Relaxed structures from a DFT study of these cases:
- HfI4 adsorbed on a full inhibitor layer of pyridine (bound by pyridine → C5H4N* + ½ H2; 4.7 per nm²) on bare W(110)
- the reaction HfI4 → HfI3* + I* at a full inhibitor layer of pyridine (bound by pyridine → C5H4N* + ½ H2; 4.7 per nm²) on bare W(110)
- the reaction [C5H4N]* + HfI4 → I* + [C5H4N]HfI3* at a full inhibitor layer of pyridine (bound by pyridine → C5H4N* + ½ H2; 4.7 per nm²) on bare W(110)
- HfI4 adsorbed on a full inhibitor layer of pyridine (bound by pyridine → C5H4N* + ½ H2; 4.7 per nm²), less one molecule per cell, on bare W(110)
- the reaction HfI4 → HfI3* + I* at a full inhibitor layer of pyridine (bound by pyridine → C5H4N* + ½ H2; 4.7 per nm²), less one molecule per cell, on bare W(110)
- the reaction HfI4 → HfI4* (between the inhibitors) at a full inhibitor layer of pyridine (bound by pyridine → C5H4N* + ½ H2; 4.7 per nm²), less one molecule per cell, on bare W(110)
- the reaction [C5H4N]* + HfI4 → I* + [C5H4N]HfI3* at a full inhibitor layer of pyridine (bound by pyridine → C5H4N* + ½ H2; 4.7 per nm²), less one molecule per cell, on bare W(110)

They can include metastable forms and reference structures, such as a clean host or a free molecule. Learned potentials proposed many of the starting structures, and made any amorphous part.

A slab (C35H28HfI4N7W84), relaxed in r2SCAN+rVV10 with the first 42 atoms held:
159
Lattice="12.9382 0 0 -5.9863 11.47 0 0 0 30" pbc="T T F"
W 3.862 0.273 6
W 11.586 0.819 6
W 6.373 1.365 6
W 1.159 1.912 6
W 8.883 2.458 6
W 3.669 3.004 6
W -1.545 3.55 6
W 6.179 4.096 6
W 0.965 4.643 6
W 8.69 5.189 6
W 3.476 5.735 6
W -1.738 6.281 6
W 5.986 6.827 6
W 0.772 7.374 6
W 8.497 7.92 6
W 3.283 8.466 6
W -1.931 9.012 6
W 5.793 9.558 6
W 0.579 10.104 6
W -4.635 10.651 6
W 3.09 11.197 6
W 0 0 8.235
W 7.724 0.546 8.235
W 2.51 1.092 8.235
W 10.235 1.639 8.235
W 5.021 2.185 8.235
W -0.193 2.731 8.235
W 7.531 3.277 8.235
W 2.317 3.823 8.235
W 10.042 4.37 8.235
W 4.828 4.916 8.235
W -0.386 5.462 8.235
W 7.338 6.008 8.235
W 2.124 6.554 8.235
W -3.09 7.101 8.235
W 4.635 7.647 8.235
W -0.579 8.193 8.235
W 7.145 8.739 8.235
W 1.931 9.285 8.235
W -3.283 9.832 8.235
W 4.441 10.378 8.235
W -0.772 10.924 8.235
W 3.273 8.477 10.447
W 5.801 9.546 10.438
W -4.63 10.624 10.446
W 3.857 0.272 10.479
W 11.577 0.814 10.485
W 6.367 1.363 10.488
W 1.163 1.898 10.471
W 8.871 2.454 10.474
W 3.686 3.038 10.472
W -1.543 3.542 10.483
W 6.204 4.102 10.483
W 0.975 4.626 10.454
W 8.708 5.188 10.465
W 3.477 5.75 10.495
W -1.739 6.279 10.475
W 5.996 6.825 10.491
W 0.769 7.381 10.469
W 8.5 7.925 10.472
W -1.913 9.005 10.468
W 0.572 10.112 10.478
W 3.098 11.189 10.459
W 2.501 1.092 12.581
W 2.287 3.785 12.638
W -0.371 5.451 12.612
W 4.645 7.705 12.649
W 6.921 11.458 12.636
W 7.82 0.526 12.687
W 10.262 1.674 12.694
W 5.047 2.18 12.659
W -0.19 2.787 12.682
W 7.543 3.266 12.658
W 9.977 4.386 12.666
W 4.841 4.892 12.749
W 7.27 6.006 12.708
W 2.143 6.567 12.671
W -3.126 7.121 12.659
W -0.588 8.213 12.657
W 7.128 8.75 12.695
W 1.883 9.26 12.675
W -3.258 9.862 12.716
W 4.455 10.38 12.665
W -0.83 10.898 12.684
C -1.354 6.568 14.197
N 5.534 0.838 14.34
C 6.786 1.575 14.283
N -2.574 5.792 14.326
C -0.245 1.143 14.426
C 3.492 4.524 14.429
N 11.528 1.933 14.457
N 2.355 5.333 14.459
C 2.392 10.251 14.541
C 6.028 6.049 14.553
N 4.984 6.977 14.595
C -3.932 9.417 14.71
N 3.745 10.548 14.676
N 7.664 9.127 14.754
H -0.039 7.917 15.28
C -0.947 7.321 15.358
H 3.923 0.206 15.489
C 7.27 2.099 15.529
H 8.232 2.601 15.509
H 4.647 3.116 15.535
H 10.346 3.279 15.513
H 0.636 5.889 15.496
H 1.445 0.49 15.587
C 4.878 0.71 15.555
C 0.536 1.081 15.617
C 11.21 2.634 15.598
C 3.75 3.712 15.559
H 8.892 5.068 15.584
C 1.521 5.28 15.553
C 9.757 5.712 15.564
H 0.548 10.057 15.61
C 4.315 7.238 15.745
H 3.466 7.908 15.653
C 1.608 10.257 15.708
H 7.089 4.632 15.757
C 6.368 5.436 15.778
H 5.94 8.862 15.841
C 6.997 9.063 15.911
C -3.267 9.562 15.939
H -2.199 9.728 15.929
C 4.276 10.849 15.875
H 5.33 11.092 15.886
C -1.594 7.212 16.554
C 5.4 1.158 16.724
C 6.63 1.878 16.716
C 2.951 3.721 16.672
C 1.801 4.528 16.657
C -2.722 6.357 16.667
C 0.121 1.673 16.781
C -1.036 2.485 16.763
C 4.71 6.703 16.948
C 2.159 10.532 16.946
C 5.776 5.795 16.971
C 3.518 10.844 17.029
C 7.618 9.251 17.132
C -3.95 9.493 17.143
H -1.24 7.764 17.417
H 3.2 3.114 17.535
H 1.113 4.554 17.492
H 4.857 0.987 17.646
H 7.069 2.221 17.646
H -1.37 3.017 17.645
H -3.247 6.239 17.606
H 0.691 1.55 17.695
H 4.173 6.971 17.849
H 1.536 10.539 17.832
H 6.087 5.334 17.902
H 7.033 9.196 18.041
H 3.987 11.097 17.972
H -3.419 9.623 18.082
I 1.31 7.406 19.238
I 5.121 8.992 20.565
I 7.521 0.023 20.816
Hf 2.487 8.998 21.034
I 2.009 8.077 23.489

A slab (C35H28HfI4N7W84), relaxed in r2SCAN+rVV10 with the first 42 atoms held:
159
Lattice="12.9382 0 0 -5.9863 11.47 0 0 0 30" pbc="T T F"
W 3.862 0.273 6
W 11.586 0.819 6
W 6.373 1.365 6
W 1.159 1.912 6
W 8.883 2.458 6
W 3.669 3.004 6
W -1.545 3.55 6
W 6.179 4.096 6
W 0.965 4.643 6
W 8.69 5.189 6
W 3.476 5.735 6
W -1.738 6.281 6
W 5.986 6.827 6
W 0.772 7.374 6
W 8.497 7.92 6
W 3.283 8.466 6
W -1.931 9.012 6
W 5.793 9.558 6
W 0.579 10.104 6
W -4.635 10.651 6
W 3.09 11.197 6
W 0 0 8.235
W 7.724 0.546 8.235
W 2.51 1.092 8.235
W 10.235 1.639 8.235
W 5.021 2.185 8.235
W -0.193 2.731 8.235
W 7.531 3.277 8.235
W 2.317 3.823 8.235
W 10.042 4.37 8.235
W 4.828 4.916 8.235
W -0.386 5.462 8.235
W 7.338 6.008 8.235
W 2.124 6.554 8.235
W -3.09 7.101 8.235
W 4.635 7.647 8.235
W -0.579 8.193 8.235
W 7.145 8.739 8.235
W 1.931 9.285 8.235
W -3.283 9.832 8.235
W 4.441 10.378 8.235
W -0.772 10.924 8.235
W 3.272 8.477 10.447
W 5.801 9.546 10.438
W -4.63 10.624 10.445
W 3.857 0.273 10.478
W 11.576 0.813 10.484
W 6.367 1.363 10.488
W 1.162 1.898 10.471
W 8.87 2.454 10.474
W 3.686 3.038 10.472
W -1.543 3.541 10.483
W 6.204 4.103 10.483
W 0.975 4.625 10.453
W 8.708 5.188 10.464
W 3.477 5.749 10.495
W -1.74 6.278 10.474
W 5.996 6.825 10.49
W 0.769 7.381 10.469
W 8.5 7.924 10.471
W -1.912 9.007 10.468
W 0.572 10.112 10.477
W 3.098 11.189 10.46
W 2.499 1.093 12.581
W 2.285 3.784 12.638
W -0.371 5.45 12.61
W 4.646 7.704 12.647
W 6.921 11.458 12.635
W 7.817 0.528 12.688
W 10.259 1.672 12.693
W 5.046 2.181 12.658
W -0.191 2.785 12.684
W 7.542 3.268 12.657
W 9.977 4.387 12.666
W 4.842 4.894 12.75
W 7.271 6.007 12.706
W 2.143 6.565 12.671
W -3.125 7.122 12.658
W -0.587 8.212 12.656
W 7.129 8.749 12.696
W 1.884 9.258 12.675
W -3.257 9.862 12.714
W 4.456 10.379 12.667
W -0.83 10.899 12.685
C -1.351 6.568 14.196
N 5.535 0.843 14.342
C 6.785 1.581 14.283
N -2.572 5.793 14.326
C -0.25 1.137 14.428
C 3.497 4.518 14.43
N 11.526 1.93 14.458
N 2.355 5.322 14.457
C 2.398 10.243 14.545
C 6.032 6.048 14.554
N 4.984 6.972 14.592
C -3.929 9.411 14.707
N 3.75 10.535 14.682
N 7.667 9.117 14.757
H -0.029 7.909 15.279
C -0.94 7.318 15.357
H 3.927 0.207 15.493
C 7.275 2.099 15.529
H 8.236 2.602 15.507
H 4.66 3.12 15.541
H 10.344 3.278 15.513
C 1.518 5.262 15.548
H 0.628 5.866 15.49
H 1.437 0.48 15.591
C 4.884 0.708 15.558
C 0.529 1.073 15.62
C 11.206 2.63 15.599
C 3.758 3.709 15.562
H 8.894 5.072 15.585
C 9.76 5.715 15.565
H 3.457 7.895 15.644
H 0.551 10.054 15.611
C 4.309 7.231 15.74
C 1.612 10.25 15.71
H 7.094 4.636 15.764
C 6.37 5.437 15.78
H 5.95 8.842 15.852
C 7.006 9.049 15.916
C -3.259 9.558 15.933
H -2.192 9.726 15.918
C 4.283 10.829 15.881
H 5.337 11.067 15.894
C -1.586 7.212 16.554
C 5.412 1.15 16.728
C 6.641 1.87 16.718
C 2.956 3.714 16.673
C 1.8 4.513 16.653
C -2.718 6.359 16.666
C 0.113 1.663 16.784
C -1.042 2.478 16.765
C 4.702 6.698 16.944
C 2.164 10.52 16.95
C 5.773 5.795 16.971
C 3.524 10.823 17.035
C 7.631 9.241 17.135
C -3.937 9.489 17.14
H -1.231 7.762 17.416
H 3.207 3.111 17.538
H 1.11 4.535 17.487
H 7.084 2.207 17.648
H -1.377 3.008 17.648
H -3.243 6.243 17.605
H 4.873 0.973 17.651
H 0.681 1.538 17.699
H 4.16 6.961 17.843
H 1.539 10.528 17.835
H 6.082 5.336 17.904
H 7.05 9.185 18.046
H 3.993 11.069 17.98
H -3.403 9.622 18.076
I 1.308 7.402 19.233
I 5.19 8.787 20.566
I 1.734 11.461 20.84
Hf 2.562 8.92 21.041
I 2.043 8 23.488

A slab (C35H28HfI4N7W84), relaxed in r2SCAN+rVV10 with the first 42 atoms held:
159
Lattice="12.9382 0 0 -5.9863 11.47 0 0 0 30" pbc="T T F"
W 3.862 0.273 6
W 11.586 0.819 6
W 6.373 1.365 6
W 1.159 1.912 6
W 8.883 2.458 6
W 3.669 3.004 6
W -1.545 3.55 6
W 6.179 4.096 6
W 0.965 4.643 6
W 8.69 5.189 6
W 3.476 5.735 6
W -1.738 6.281 6
W 5.986 6.827 6
W 0.772 7.374 6
W 8.497 7.92 6
W 3.283 8.466 6
W -1.931 9.012 6
W 5.793 9.558 6
W 0.579 10.104 6
W -4.635 10.651 6
W 3.09 11.197 6
W 0 0 8.235
W 7.724 0.546 8.235
W 2.51 1.092 8.235
W 10.235 1.639 8.235
W 5.021 2.185 8.235
W -0.193 2.731 8.235
W 7.531 3.277 8.235
W 2.317 3.823 8.235
W 10.042 4.37 8.235
W 4.828 4.916 8.235
W -0.386 5.462 8.235
W 7.338 6.008 8.235
W 2.124 6.554 8.235
W -3.09 7.101 8.235
W 4.635 7.647 8.235
W -0.579 8.193 8.235
W 7.145 8.739 8.235
W 1.931 9.285 8.235
W -3.283 9.832 8.235
W 4.441 10.378 8.235
W -0.772 10.924 8.235
W 6.206 4.078 10.444
W 8.705 5.173 10.433
W 3.875 0.272 10.479
W 11.577 0.819 10.472
W 6.375 1.359 10.489
W 1.168 1.906 10.455
W 8.882 2.452 10.461
W 3.666 3.012 10.492
W -1.548 3.544 10.472
W 0.974 4.64 10.48
W 3.472 5.739 10.474
W -1.73 6.282 10.459
W 5.982 6.829 10.479
W 0.769 7.389 10.464
W 8.486 7.922 10.482
W 3.282 8.48 10.453
W -1.921 9.014 10.452
W 5.801 9.562 10.494
W 0.566 10.116 10.466
W -4.648 10.637 10.499
W 3.102 11.197 10.487
W 2.496 1.076 12.591
W 7.514 3.289 12.624
W 10.005 4.383 12.61
W -0.405 5.466 12.621
W 7.305 6 12.647
W 2.154 6.582 12.647
W -3.084 7.113 12.604
W -0.776 10.905 12.644
W 7.762 0.567 12.656
W 10.211 1.644 12.735
W 4.978 2.242 12.695
W -0.189 2.756 12.673
W 2.274 3.842 12.742
W 4.803 4.931 12.654
W 4.68 7.657 12.659
W -0.578 8.192 12.652
W 7.228 8.689 12.749
W 1.912 9.22 12.689
W -3.254 9.854 12.687
W 4.438 10.439 12.709
W 6.944 11.468 12.733
C 6.664 1.979 14.215
C -1.479 6.895 14.221
N 6.138 0.638 14.287
N -2.119 5.608 14.267
C -4.65 9.79 14.447
C 3.809 5.09 14.522
N 2.474 5.472 14.469
C 6.794 6.891 14.545
N 5.566 7.532 14.644
C -0.903 2.544 14.705
C 2.507 9.629 14.717
N -5.395 10.986 14.732
N 10.767 2.01 14.78
N 3.75 10.216 14.776
I 3.1 1.955 15.09
H -3.559 8.211 15.331
C 6.967 2.65 15.442
H 7.368 3.66 15.365
H 0.681 5.864 15.442
H -0.855 8.547 15.444
H 9.943 4.15 15.47
C -2.449 5.083 15.506
C -1.232 7.532 15.479
C -4.075 9.139 15.534
C 5.894 0.119 15.553
C 1.717 5.595 15.601
H -0.559 10.612 15.562
H 8.425 6.08 15.668
C 7.469 6.578 15.744
C 4.359 4.877 15.811
H 9.137 1.415 15.891
C 10.13 1.84 15.946
C -0.322 2.958 15.916
H 0.665 3.395 15.898
H 5.393 4.572 15.879
C 5.036 7.782 15.861
H 4.013 8.12 15.864
H 0.955 8.778 15.926
C 1.892 9.315 15.939
C 4.315 10.511 15.949
H 5.305 10.923 15.892
C -5.641 11.334 15.963
H -0.287 0.724 16.1
C 6.173 0.788 16.701
C 6.742 2.082 16.658
C -2.148 5.687 16.682
C -1.51 6.948 16.678
C 2.258 5.434 16.844
C 3.618 5.082 16.946
C -4.21 9.54 16.888
C 6.937 6.868 16.983
C 5.696 7.503 17.039
C -0.969 2.78 17.134
C -5.235 10.621 17.137
C 10.706 2.199 17.157
C 2.462 9.654 17.161
C 3.694 10.287 17.169
H 5.946 0.313 17.643
H 6.96 2.617 17.575
H -2.436 5.204 17.607
H -1.306 7.47 17.602
H -4.189 8.68 17.575
H 1.64 5.578 17.721
H 6.846 10.411 17.792
H 4.072 4.957 17.922
H 7.462 6.592 17.891
H 5.207 7.721 17.98
H 10.166 2.027 18.079
H -0.481 3.083 18.054
H 1.945 9.42 18.085
H 4.195 10.571 18.086
Hf -3.605 10.858 18.591
I 2.75 2.06 18.96
I -1.127 9.733 19.159
I -5.023 9.899 20.698

A slab (C35H28HfI4N7W84), relaxed in r2SCAN+rVV10 with the first 42 atoms held:
159
Lattice="12.9382 0 0 -5.9863 11.47 0 0 0 30" pbc="T T F"
W 3.862 0.273 6
W 11.586 0.819 6
W 6.373 1.365 6
W 1.159 1.912 6
W 8.883 2.458 6
W 3.669 3.004 6
W -1.545 3.55 6
W 6.179 4.096 6
W 0.965 4.643 6
W 8.69 5.189 6
W 3.476 5.735 6
W -1.738 6.281 6
W 5.986 6.827 6
W 0.772 7.374 6
W 8.497 7.92 6
W 3.283 8.466 6
W -1.931 9.012 6
W 5.793 9.558 6
W 0.579 10.104 6
W -4.635 10.651 6
W 3.09 11.197 6
W 0 0 8.235
W 7.724 0.546 8.235
W 2.51 1.092 8.235
W 10.235 1.639 8.235
W 5.021 2.185 8.235
W -0.193 2.731 8.235
W 7.531 3.277 8.235
W 2.317 3.823 8.235
W 10.042 4.37 8.235
W 4.828 4.916 8.235
W -0.386 5.462 8.235
W 7.338 6.008 8.235
W 2.124 6.554 8.235
W -3.09 7.101 8.235
W 4.635 7.647 8.235
W -0.579 8.193 8.235
W 7.145 8.739 8.235
W 1.931 9.285 8.235
W -3.283 9.832 8.235
W 4.441 10.378 8.235
W -0.772 10.924 8.235
W 6.206 4.078 10.443
W 8.705 5.174 10.433
W 3.875 0.272 10.481
W 11.577 0.819 10.473
W 6.376 1.36 10.488
W 1.167 1.905 10.456
W 8.883 2.453 10.461
W 3.665 3.01 10.491
W -1.548 3.545 10.472
W 0.973 4.639 10.48
W 3.472 5.739 10.473
W -1.73 6.282 10.458
W 5.982 6.83 10.479
W 0.769 7.389 10.464
W 8.486 7.923 10.483
W 3.282 8.48 10.453
W -1.921 9.015 10.452
W 5.801 9.562 10.495
W 0.567 10.117 10.467
W -4.648 10.638 10.5
W 3.103 11.197 10.488
W 2.496 1.078 12.595
W 7.514 3.289 12.624
W 10.005 4.386 12.612
W -0.407 5.467 12.621
W 7.307 5.998 12.644
W 2.155 6.582 12.646
W -3.083 7.115 12.603
W -0.775 10.904 12.645
W 7.761 0.569 12.655
W 10.21 1.646 12.736
W 4.976 2.245 12.695
W -0.19 2.758 12.674
W 2.271 3.842 12.737
W 4.802 4.93 12.654
W 4.681 7.655 12.66
W -0.577 8.193 12.652
W 1.914 9.218 12.69
W -3.254 9.857 12.689
W 4.436 10.442 12.711
W 6.943 11.468 12.734
W 7.228 8.688 12.753
C 6.657 1.982 14.214
C -1.481 6.899 14.22
N 6.152 0.633 14.287
N -2.115 5.609 14.271
C -4.651 9.789 14.449
C 3.814 5.096 14.522
N 2.473 5.458 14.463
C 6.81 6.897 14.539
N 5.584 7.543 14.64
C -0.898 2.545 14.708
C 2.516 9.615 14.717
N -5.394 10.986 14.732
N 10.769 2.018 14.781
N 3.75 10.221 14.781
I 3.117 1.948 15.096
H -3.553 8.217 15.336
C 6.955 2.658 15.439
H 7.338 3.675 15.36
H 0.671 5.83 15.427
H -0.856 8.555 15.436
H 9.954 4.153 15.482
C -2.437 5.085 15.513
C -1.228 7.538 15.475
C -4.071 9.144 15.537
C 5.926 0.108 15.554
C 1.711 5.578 15.592
H -0.506 10.592 15.565
H 8.442 6.082 15.657
C 7.487 6.582 15.736
C 4.361 4.9 15.815
H 9.135 1.433 15.891
C 10.13 1.851 15.947
C -0.314 2.951 15.919
H 0.678 3.378 15.903
H 5.401 4.613 15.889
C 5.06 7.796 15.86
H 4.039 8.137 15.866
H 0.982 8.72 15.917
C 1.906 9.278 15.936
H 5.287 10.955 15.905
C 4.305 10.524 15.956
C -5.642 11.333 15.964
H -0.293 0.719 16.1
C 6.202 0.78 16.701
C 6.746 2.085 16.656
C -2.128 5.691 16.686
C -1.493 6.954 16.677
C 2.249 5.434 16.838
C 3.614 5.101 16.946
C -4.199 9.551 16.888
C 6.961 6.874 16.976
C 5.722 7.514 17.035
C -0.962 2.776 17.137
C -5.234 10.623 17.139
C 10.708 2.205 17.158
C 2.468 9.623 17.161
C 3.684 10.285 17.174
H 5.989 0.299 17.644
H 6.958 2.624 17.572
H -2.409 5.209 17.613
H -1.284 7.477 17.6
H -4.16 8.698 17.582
H 1.625 5.573 17.711
H 6.847 10.403 17.789
H 4.066 4.988 17.925
H 7.487 6.596 17.884
H 5.235 7.733 17.977
H 10.166 2.037 18.08
H -0.471 3.072 18.058
H 1.955 9.373 18.083
H 4.177 10.576 18.093
Hf -3.599 10.885 18.586
I 2.76 2.086 18.955
I -1.131 9.744 19.162
I -5.017 9.947 20.702

A slab (C35H28HfI4N7W84), relaxed in r2SCAN+rVV10 with the first 42 atoms held:
159
Lattice="12.9382 0 0 -5.9863 11.47 0 0 0 30" pbc="T T F"
W 3.862 0.273 6
W 11.586 0.819 6
W 6.373 1.365 6
W 1.159 1.912 6
W 8.883 2.458 6
W 3.669 3.004 6
W -1.545 3.55 6
W 6.179 4.096 6
W 0.965 4.643 6
W 8.69 5.189 6
W 3.476 5.735 6
W -1.738 6.281 6
W 5.986 6.827 6
W 0.772 7.374 6
W 8.497 7.92 6
W 3.283 8.466 6
W -1.931 9.012 6
W 5.793 9.558 6
W 0.579 10.104 6
W -4.635 10.651 6
W 3.09 11.197 6
W 0 0 8.235
W 7.724 0.546 8.235
W 2.51 1.092 8.235
W 10.235 1.639 8.235
W 5.021 2.185 8.235
W -0.193 2.731 8.235
W 7.531 3.277 8.235
W 2.317 3.823 8.235
W 10.042 4.37 8.235
W 4.828 4.916 8.235
W -0.386 5.462 8.235
W 7.338 6.008 8.235
W 2.124 6.554 8.235
W -3.09 7.101 8.235
W 4.635 7.647 8.235
W -0.579 8.193 8.235
W 7.145 8.739 8.235
W 1.931 9.285 8.235
W -3.283 9.832 8.235
W 4.441 10.378 8.235
W -0.772 10.924 8.235
W 3.678 3.016 10.416
W 8.72 5.19 10.441
W 0.783 7.383 10.449
W 3.853 0.266 10.472
W 11.579 0.82 10.504
W 6.363 1.368 10.461
W 1.158 1.906 10.459
W 8.874 2.444 10.497
W -1.55 3.532 10.491
W 6.198 4.102 10.49
W 0.962 4.646 10.463
W 3.486 5.727 10.485
W -1.729 6.284 10.477
W 5.995 6.835 10.489
W 8.509 7.929 10.476
W 3.275 8.456 10.464
W -1.925 9.007 10.463
W 5.795 9.548 10.462
W 0.576 10.119 10.492
W -4.652 10.631 10.467
W 3.104 11.184 10.469
W 2.458 1.125 12.561
W 5.029 2.226 12.606
W 10.034 4.315 12.643
W -0.367 5.489 12.591
W 7.39 6.009 12.615
W 4.431 10.343 12.617
W 7.795 0.515 12.713
W -0.202 2.757 12.709
W 7.564 3.234 12.655
W 2.327 3.78 12.656
W 4.828 4.87 12.69
W 2.072 6.569 12.682
W -3.105 7.098 12.717
W 4.678 7.577 12.665
W -0.64 8.253 12.682
W 7.12 8.717 12.739
W 1.87 9.196 12.655
W -3.355 9.92 12.724
W -0.901 10.943 12.676
W 6.889 11.452 12.68
W 10.213 1.603 12.808
N 5.396 0.927 14.3
C -0.714 1.389 14.326
C 6.685 1.58 14.251
C 6.346 5.714 14.428
N 3.242 9.908 14.354
C 2.059 10.658 14.433
N 5.104 6.361 14.49
C -1.643 7.824 14.578
C 2.268 4.535 14.65
N 1.784 5.821 14.665
N -2.792 7.132 14.804
N 7.613 8.973 14.825
C -4.136 9.648 14.754
N 10.855 1.407 14.935
I -1.273 4.386 15.036
H 1.304 1.438 15.108
H 3.59 0.765 15.314
C 0.283 1.115 15.277
H 4.651 8.729 15.256
C 4.605 1.126 15.421
C 3.693 9.19 15.43
C 7.185 2.095 15.492
H 8.217 2.434 15.511
H -0.121 8.981 15.535
H 7.793 4.617 15.56
C 6.851 5.143 15.622
C 4.448 6.405 15.69
H 3.493 6.883 15.672
H 1.046 7.428 15.703
C -0.97 8.336 15.693
C 1.368 10.573 15.682
C 10.584 0.352 15.796
C 1.424 6.426 15.809
H 0.423 11.074 15.788
H 9.552 0.072 15.928
H 2.98 2.954 15.904
C 2.516 3.929 15.889
C -3.207 6.835 16.032
H 6.189 7.998 15.959
C 7.086 8.595 15.997
C -3.531 9.995 15.968
H -2.571 10.485 15.956
H 8.797 6.303 16.108
C -0.075 0.503 16.507
C 5.09 1.654 16.577
C 6.439 2.087 16.635
C 3.066 9.178 16.637
C 5.625 11.305 16.565
C 6.228 5.308 16.831
C 1.861 9.894 16.765
C 4.987 5.957 16.858
C 1.587 5.824 17.036
C -1.343 7.97 16.975
C 2.195 4.568 17.072
H 0.693 0.261 17.221
C -2.473 7.189 17.154
C 7.668 8.911 17.208
C -4.093 9.645 17.188
Hf 11.087 2.047 17.322
H 5.426 10.539 17.296
H 4.44 1.724 17.441
H 3.509 8.65 17.472
H 6.874 2.413 17.571
H 6.675 4.929 17.74
H 1.33 9.915 17.709
H 4.432 6.088 17.777
H -0.766 8.314 17.828
H 1.279 6.336 17.939
H 2.42 4.098 18.019
I 9.331 4.039 18.086
H -2.815 6.892 18.134
H 7.21 8.577 18.131
H -3.595 9.914 18.114
I 0.099 2.813 19.099
I 9.776 0.48 19.261

A slab (C30H24HfI4N6W84), relaxed in r2SCAN+rVV10 with the first 42 atoms held:
149
Lattice="12.9382 0 0 -5.9863 11.47 0 0 0 30" pbc="T T F"
W 3.862 0.273 6
W 11.586 0.819 6
W 6.373 1.365 6
W 1.159 1.912 6
W 8.883 2.458 6
W 3.669 3.004 6
W -1.545 3.55 6
W 6.179 4.096 6
W 0.965 4.643 6
W 8.69 5.189 6
W 3.476 5.735 6
W -1.738 6.281 6
W 5.986 6.827 6
W 0.772 7.374 6
W 8.497 7.92 6
W 3.283 8.466 6
W -1.931 9.012 6
W 5.793 9.558 6
W 0.579 10.104 6
W -4.635 10.651 6
W 3.09 11.197 6
W 0 0 8.235
W 7.724 0.546 8.235
W 2.51 1.092 8.235
W 10.235 1.639 8.235
W 5.021 2.185 8.235
W -0.193 2.731 8.235
W 7.531 3.277 8.235
W 2.317 3.823 8.235
W 10.042 4.37 8.235
W 4.828 4.916 8.235
W -0.386 5.462 8.235
W 7.338 6.008 8.235
W 2.124 6.554 8.235
W -3.09 7.101 8.235
W 4.635 7.647 8.235
W -0.579 8.193 8.235
W 7.145 8.739 8.235
W 1.931 9.285 8.235
W -3.283 9.832 8.235
W 4.441 10.378 8.235
W -0.772 10.924 8.235
W 3.666 3.035 10.444
W 0.974 4.631 10.448
W 5.811 9.539 10.45
W 3.121 11.179 10.448
W 3.865 0.285 10.491
W 11.588 0.807 10.488
W 6.397 1.355 10.498
W 1.161 1.904 10.478
W 8.876 2.445 10.486
W -1.546 3.547 10.486
W 6.195 4.054 10.45
W 8.68 5.179 10.488
W 3.472 5.744 10.459
W -1.747 6.283 10.466
W 5.99 6.822 10.481
W 0.759 7.39 10.46
W 8.503 7.938 10.461
W 3.296 8.467 10.481
W -1.909 9.014 10.47
W 0.584 10.111 10.487
W -4.621 10.631 10.456
W 2.5 1.126 12.629
W 4.867 4.935 12.648
W -0.392 5.466 12.623
W 7.297 5.991 12.61
W 2.116 6.599 12.628
W -3.108 7.124 12.64
W 6.933 11.458 12.645
W 7.856 0.528 12.699
W 10.266 1.663 12.684
W 4.905 2.253 12.664
W -0.183 2.812 12.675
W 2.258 3.859 12.656
W 9.97 4.394 12.678
W 4.629 7.669 12.671
W -0.585 8.201 12.665
W 7.103 8.701 12.701
W 1.89 9.272 12.69
W -3.252 9.867 12.713
W 4.457 10.376 12.673
W -0.835 10.916 12.689
W 7.517 3.281 12.765
N 5.503 0.905 14.241
C 6.796 1.54 14.233
C 3.85 5.898 14.238
N 2.564 5.26 14.345
N -2.638 5.811 14.344
C -1.358 6.474 14.251
C -0.228 1.162 14.424
N 11.556 1.971 14.447
C 2.402 10.289 14.566
N 7.614 9.121 14.748
C -3.992 9.444 14.69
N 3.752 10.581 14.689
C 4.429 1.671 14.797
H 3.548 1.081 15.057
C 7.123 2.58 15.138
C 4.232 6.791 15.295
H 5.252 7.157 15.282
C -0.92 7.212 15.401
H 0.054 7.691 15.357
H 8.15 2.662 15.468
H 10.4 3.36 15.489
H 0.901 4.87 15.533
H 8.677 5.283 15.538
C 1.811 5.459 15.482
C 9.605 5.845 15.539
H 1.459 0.507 15.593
C 0.584 1.148 15.598
C 11.286 2.742 15.558
C 4.741 2.843 15.551
H 0.559 10.135 15.652
C 1.626 10.31 15.738
H 5.896 8.842 15.848
C 6.054 3.183 15.93
H 3.899 3.414 15.93
C 6.955 9.049 15.912
C -3.321 9.643 15.907
H -2.266 9.884 15.877
C 4.298 10.89 15.876
H 5.352 11.137 15.873
H 6.205 4.218 16.257
C 3.409 7.028 16.368
C 2.187 6.325 16.471
C -2.86 6.493 16.639
C -1.638 7.208 16.566
C 0.253 1.861 16.72
C -0.89 2.69 16.689
C 2.198 10.572 16.973
C 3.554 10.886 17.04
C 7.584 9.257 17.124
C -3.992 9.552 17.116
H 3.723 7.692 17.165
H 1.553 6.432 17.341
H -1.264 7.731 17.439
H -1.177 3.288 17.544
H 0.868 1.803 17.611
H 9.502 6.461 17.554
I 4.761 0.294 17.942
H 1.591 10.567 17.87
H 7.02 9.191 18.044
H -3.464 9.716 18.048
H 4.031 11.14 17.978
I 8.71 3.368 18.285
Hf 6.069 2.653 18.416
I 4.396 4.711 18.886
I 6.395 1.927 21.05
